Relaxed structures from a DFT study of gaseous InH2(OH2); name: aquadihydridoindium

They can include metastable forms and fragments. An ion may have rearranged or come apart. Learned potentials proposed many of the starting structures.

The neutral form of InH2(OH2) (4 H, 1 In and 1 O atoms, doublet), relaxed in ωB97X-D3(BJ):
6
pbc="F F F"
In 0.039 -1.202 0.805
H -0.198 0.021 2.048
H 1.592 -1.31 -0.016
O -0.667 0.499 -0.898
H -0.836 1.332 -0.443
H 0.071 0.66 -1.497

The cation of InH2(OH2) (4 H, 1 In and 1 O atoms, charge +1, singlet), relaxed in ωB97X-D3(BJ):
6
pbc="F F F"
In 0.406 -0.801 0.865
H -0.478 -0.218 2.15
H 1.441 -1.678 -0.099
O -0.333 0.656 -0.71
H -0.975 1.365 -0.57
H -0.061 0.676 -1.637

The anion of InH2(OH2) (4 H, 1 In and 1 O atoms, charge -1, singlet), relaxed in ωB97X-D3(BJ):
6
pbc="F F F"
In 1.331 -0.183 1.64
H -0.107 0.99 1.227
H 1.136 -1.105 -0.011
O -1.056 0.129 -1.275
H -0.976 0.662 -0.465
H -0.327 -0.494 -1.116
